Relaxed structures: Im-3m Li(100) on Pm-3m LaCd(100)

13 cells of Li(100) on 10 of LaCd(100), with [032] along [013]; the film is strained by −1.4% and −1.4% in the plane and +2.7% along its normal. The learned potential PET-MAD placed the film on the substrate, for up to three pairs of terminations. DFT then relaxed up to 6 Å on each side of the interface, with the rest of the substrate held and the rest of the film rigid, and the same atoms of each slab alone.

The interface (Cd30La30Li91), relaxed in r2SCAN+rVV10:
151
Lattice="3.9053 11.7158 0 -11.7158 3.9053 0 0 0 34.56" pbc="T T F"
La -7.81 3.9 6.623
La -3.904 3.9 6.623
La 0.001 3.9 6.623
La -7.81 7.806 6.623
La -3.904 7.806 6.623
La 0.001 7.806 6.623
La -7.81 11.711 6.623
La -3.904 11.711 6.623
La 0.001 11.711 6.623
La -7.81 15.616 6.623
Cd -1.951 1.95 8.374
Cd -9.761 5.855 8.374
Cd -5.856 5.855 8.374
Cd -1.951 5.855 8.374
Cd -9.761 9.76 8.374
Cd -5.856 9.76 8.374
Cd -1.951 9.76 8.374
Cd 1.955 9.76 8.374
Cd -5.856 13.665 8.374
Cd -1.951 13.665 8.374
La -0.001 0.002 10.393
La -7.812 3.907 10.393
La -3.906 3.907 10.393
La -0.001 3.907 10.393
La -7.812 7.812 10.393
La -3.906 7.812 10.393
La -0.001 7.812 10.393
La -7.812 11.717 10.393
La -3.906 11.717 10.393
La -0.001 11.717 10.393
Cd -2.052 1.794 12.206
Cd -9.662 5.705 12.192
Cd -5.81 5.867 12.344
Cd -2.12 5.955 12.283
Cd -5.808 9.817 12.349
Cd -9.601 9.869 12.285
Cd 2.019 9.852 12.394
Cd -2.032 9.968 12.399
Cd -5.802 13.643 12.391
Cd -2.121 13.568 12.405
La -0.006 3.867 13.597
La -0.001 7.846 13.906
La -3.906 3.824 14.015
La -7.857 7.696 14.067
La -0.001 0.154 14.201
La -3.857 7.93 14.385
La -7.722 11.65 14.419
La -7.942 3.944 14.511
La -0.003 11.86 14.489
La -3.957 11.725 14.645
Cd -1.741 5.677 15.675
Cd 1.697 5.651 15.707
Cd -5.7 5.852 16.033
Cd 1.889 9.656 15.993
Cd -1.604 2.462 16.1
Cd -10.218 6.391 16.166
Cd -1.519 9.453 16.33
Cd -5.631 2.387 16.403
Cd -6.198 9.289 16.376
Cd -6.321 13.905 16.417
Li -3.758 4.299 17.3
Li 0.391 7.613 17.252
Li -0.093 4.45 17.436
Li -7.743 7.174 17.381
Li 3.275 11.567 17.424
Li -3.891 9.633 17.739
Li -3.222 1.361 17.836
Li -9.351 4.583 17.834
Li -2.4 6.986 17.821
Li -8.649 10.017 17.849
Li -5.991 11.595 17.789
Li -1.965 11.714 17.75
Li -4.005 13.676 17.792
Li -6.649 4.558 18.399
Li 0.604 10.415 18.405
Li -8.661 12.662 18.499
Li -4.989 6.997 18.595
Li -0.274 1.95 18.9
Li -9.643 7.58 19.195
Li -5.287 2.259 19.385
Li -2.215 4.178 19.399
Li -1.697 9.109 19.415
Li -6.47 9.367 19.393
Li -6.286 14.181 19.362
Li 0.219 6.255 19.606
Li -3.947 11.687 19.899
Li 3.001 11.002 20.707
Li -2.713 1.71 20.849
Li -4.801 4.708 20.843
Li -9.701 5.073 20.837
Li -7.119 6.903 20.774
Li -7.646 2.699 20.891
Li -2.302 6.637 20.92
Li 0.818 8.744 20.884
Li -8.973 9.937 20.917
Li -1.243 11.464 20.903
Li -6.625 11.927 20.942
Li -4.21 9.05 20.97
Li -0.015 3.834 21.152
Li -0.351 1.493 22.788
Li -5.158 2.094 22.788
Li -2.454 4.197 22.788
Li -7.261 4.797 22.788
Li 0.249 6.299 22.788
Li -4.557 6.9 22.788
Li -9.363 7.501 22.788
Li -1.853 9.003 22.788
Li -6.66 9.604 22.788
Li 0.85 11.106 22.788
Li -3.956 11.707 22.788
Li -8.763 12.307 22.788
Li -6.059 14.41 22.788
Li -2.757 1.796 24.517
Li -0.054 3.899 24.517
Li -4.86 4.5 24.517
Li -9.666 5.101 24.517
Li -2.156 6.603 24.517
Li -6.963 7.204 24.517
Li 0.547 8.706 24.517
Li -4.259 9.306 24.517
Li -9.066 9.907 24.517
Li 3.251 10.809 24.517
Li -1.556 11.409 24.517
Li -6.362 12.01 24.517
Li -3.659 14.113 24.517
Li -0.355 1.501 26.253
Li -5.162 2.102 26.253
Li -2.458 4.205 26.253
Li -7.264 4.805 26.253
Li 0.246 6.307 26.253
Li -4.561 6.908 26.253
Li -9.367 7.509 26.253
Li -1.857 9.011 26.253
Li -6.664 9.612 26.253
Li 0.847 11.114 26.253
Li -3.96 11.715 26.253
Li -8.766 12.316 26.253
Li -6.063 14.418 26.253
Li -2.762 1.803 28.147
Li -0.058 3.906 28.147
Li -4.865 4.507 28.147
Li -9.671 5.108 28.147
Li -2.161 6.61 28.147
Li -6.968 7.21 28.147
Li 0.542 8.713 28.147
Li -4.264 9.313 28.147
Li -9.07 9.914 28.147
Li 3.246 10.815 28.147
Li -1.56 11.416 28.147
Li -6.367 12.017 28.147
Li -3.663 14.12 28.147

The strained slab of Im-3m Li(100) alone (Li91), relaxed in r2SCAN+rVV10:
91
Lattice="3.9053 11.7158 0 -11.7158 3.9053 0 0 0 24" pbc="T T F"
Li -2.753 1.8 6.604
Li -0.049 3.907 6.595
Li -4.85 4.507 6.602
Li -9.666 5.105 6.604
Li -2.148 6.615 6.6
Li -6.964 7.204 6.603
Li 0.555 8.713 6.602
Li -4.261 9.314 6.602
Li -9.059 9.914 6.599
Li 3.255 10.814 6.613
Li -1.554 11.413 6.6
Li -6.362 12.022 6.609
Li -3.654 14.121 6.602
Li -0.349 1.505 8.477
Li -5.155 2.101 8.473
Li -2.445 4.207 8.471
Li -7.255 4.807 8.471
Li 0.256 6.304 8.473
Li -4.553 6.909 8.472
Li -9.365 7.508 8.473
Li -1.851 9.012 8.473
Li -6.662 9.607 8.477
Li 0.847 11.113 8.476
Li -3.953 11.713 8.475
Li -8.764 12.31 8.479
Li -6.053 14.42 8.476
Li -2.754 1.799 10.222
Li -0.048 3.902 10.228
Li -4.851 4.503 10.22
Li -9.658 5.103 10.223
Li -2.149 6.605 10.224
Li -6.959 7.202 10.224
Li 0.551 8.706 10.225
Li -4.253 9.306 10.223
Li -9.061 9.906 10.229
Li 3.256 10.81 10.22
Li -1.551 11.41 10.226
Li -6.357 12.012 10.224
Li -3.651 14.116 10.223
Li -0.348 1.493 11.993
Li -5.155 2.094 11.993
Li -2.451 4.197 11.993
Li -7.258 4.797 11.993
Li 0.252 6.299 11.993
Li -4.554 6.9 11.993
Li -9.36 7.501 11.993
Li -1.85 9.003 11.993
Li -6.657 9.604 11.993
Li 0.853 11.106 11.993
Li -3.953 11.707 11.993
Li -8.76 12.307 11.993
Li -6.056 14.41 11.993
Li -2.754 1.796 13.722
Li -0.051 3.899 13.722
Li -4.857 4.5 13.722
Li -9.663 5.101 13.722
Li -2.153 6.603 13.722
Li -6.96 7.204 13.722
Li 0.55 8.706 13.722
Li -4.256 9.306 13.722
Li -9.063 9.907 13.722
Li 3.254 10.809 13.722
Li -1.553 11.409 13.722
Li -6.359 12.01 13.722
Li -3.655 14.113 13.722
Li -0.352 1.501 15.458
Li -5.159 2.102 15.458
Li -2.455 4.205 15.458
Li -7.261 4.805 15.458
Li 0.249 6.307 15.458
Li -4.558 6.908 15.458
Li -9.364 7.509 15.458
Li -1.854 9.011 15.458
Li -6.661 9.612 15.458
Li 0.85 11.114 15.458
Li -3.957 11.715 15.458
Li -8.763 12.315 15.458
Li -6.06 14.418 15.458
Li -2.759 1.803 17.352
Li -0.055 3.906 17.352
Li -4.862 4.507 17.352
Li -9.668 5.108 17.352
Li -2.158 6.61 17.352
Li -6.965 7.21 17.352
Li 0.546 8.713 17.352
Li -4.261 9.313 17.352
Li -9.067 9.914 17.352
Li 3.249 10.815 17.352
Li -1.557 11.416 17.352
Li -6.364 12.017 17.352
Li -3.66 14.12 17.352

The interface (Cd30La30Li91), relaxed in r2SCAN+rVV10:
151
Lattice="3.9053 11.7158 0 -11.7158 3.9053 0 0 0 35.84" pbc="T T F"
Cd -1.948 1.944 6.747
Cd -9.758 5.85 6.747
Cd -5.853 5.85 6.747
Cd -1.948 5.85 6.747
Cd -9.758 9.755 6.747
Cd -5.853 9.755 6.747
Cd -1.948 9.755 6.747
Cd 1.957 9.755 6.747
Cd -5.853 13.66 6.747
Cd -1.948 13.66 6.747
La -7.808 3.897 8.567
La -3.903 3.897 8.567
La 0.003 3.897 8.567
La -7.808 7.802 8.567
La -3.903 7.803 8.567
La 0.003 7.803 8.567
La -7.808 11.708 8.567
La -3.903 11.708 8.567
La 0.003 11.708 8.567
La -7.808 15.613 8.567
Cd -5.851 1.954 10.525
Cd -1.945 1.954 10.525
Cd -9.756 5.859 10.525
Cd -5.851 5.859 10.525
Cd -1.945 5.859 10.525
Cd -9.756 9.765 10.525
Cd -5.851 9.765 10.525
Cd -1.945 9.765 10.525
Cd 1.96 9.765 10.525
Cd -5.851 13.67 10.525
La -7.791 11.751 12.249
La -3.902 3.898 12.276
La 0.045 3.951 12.499
La -7.716 7.738 12.528
La -0.062 7.761 12.501
La -3.974 7.857 12.535
La -3.817 11.835 12.541
La -0.091 0.067 12.588
La -7.92 3.777 12.569
La 0.125 11.671 12.577
Cd -9.583 9.898 14.239
Cd -9.75 5.879 14.343
Cd -1.947 9.769 14.299
Cd -5.979 10.05 14.323
Cd -5.59 2.144 14.438
Cd -5.755 5.583 14.365
Cd -2.172 5.674 14.396
Cd -2.107 2.274 14.491
Cd 2.156 9.474 14.458
Cd -6.177 13.442 14.544
La -7.635 7.802 16.023
La -4.038 7.904 15.983
La 0.113 11.631 16.046
La -0.146 0.097 16.068
La -7.897 3.746 16.103
La 0.133 4.102 16.108
La -0.12 7.719 16.053
La -3.791 11.803 16.056
La -3.956 4 16.6
La -7.926 11.438 16.563
Li -6.123 13.885 18.172
Li -1.468 2.192 18.309
Li -6.483 5.758 18.396
Li 2.133 9.595 18.415
Li -5.603 2.047 18.543
Li -2.078 5.781 18.455
Li -1.923 9.733 18.556
Li -5.889 9.989 18.556
Li -9.462 8.815 18.651
Li -9.77 5.744 19.018
Li 0.444 7.027 19.131
Li -4.364 7.601 19.142
Li 0.675 11.923 19.216
Li -4.005 12.232 19.238
Li -7.759 3.375 19.9
Li 3.552 11.56 19.942
Li -0.262 4.308 20.059
Li -7.12 7.973 20.115
Li -4.658 5 20.268
Li -8.725 10.94 20.261
Li -3.01 2.712 20.483
Li -6.494 12.623 20.518
Li 0.336 9.423 20.615
Li -2.069 7.474 20.696
Li -4.138 9.961 20.818
Li -1.619 11.925 20.753
Li -7.363 5.57 21.935
Li -9.489 8.158 21.925
Li -0.317 2.108 21.991
Li -9.924 3.499 22.036
Li -5.431 2.825 22.082
Li 0.406 6.852 22.148
Li 2.868 9.313 22.115
Li -2.368 4.962 22.186
Li -4.707 7.453 22.184
Li -6.706 10.19 22.188
Li 0.964 11.912 22.208
Li -4.074 12.57 22.248
Li -1.844 9.698 22.466
Li -2.784 2.512 23.993
Li -7.591 3.113 23.993
Li -0.081 4.615 23.993
Li -4.887 5.216 23.993
Li -9.694 5.817 23.993
Li -2.183 7.319 23.993
Li -6.99 7.92 23.993
Li 0.52 9.422 23.993
Li -4.286 10.022 23.993
Li -9.093 10.623 23.993
Li 3.224 11.525 23.993
Li -1.583 12.125 23.993
Li -6.389 12.726 23.993
Li -0.384 2.215 25.722
Li -5.19 2.816 25.722
Li -9.997 3.417 25.722
Li -2.486 4.919 25.722
Li -7.293 5.519 25.722
Li 0.217 7.021 25.722
Li -4.589 7.622 25.722
Li -9.396 8.223 25.722
Li 2.921 9.124 25.722
Li -1.886 9.725 25.722
Li -6.692 10.326 25.722
Li 0.818 11.828 25.722
Li -3.989 12.429 25.722
Li -2.788 2.52 27.458
Li -7.594 3.121 27.458
Li -0.084 4.623 27.458
Li -4.891 5.224 27.458
Li -9.697 5.825 27.458
Li -2.187 7.327 27.458
Li -6.994 7.928 27.458
Li 0.516 9.43 27.458
Li -4.29 10.031 27.458
Li -9.097 10.631 27.458
Li 3.22 11.533 27.458
Li -1.586 12.133 27.458
Li -6.393 12.734 27.458
Li -0.388 2.222 29.352
Li -5.195 2.823 29.352
Li -10.001 3.423 29.352
Li -2.491 4.926 29.352
Li -7.298 5.526 29.352
Li 0.212 7.028 29.352
Li -4.594 7.629 29.352
Li -9.4 8.23 29.352
Li 2.916 9.131 29.352
Li -1.89 9.732 29.352
Li -6.697 10.333 29.352
Li 0.813 11.835 29.352
Li -3.993 12.436 29.352
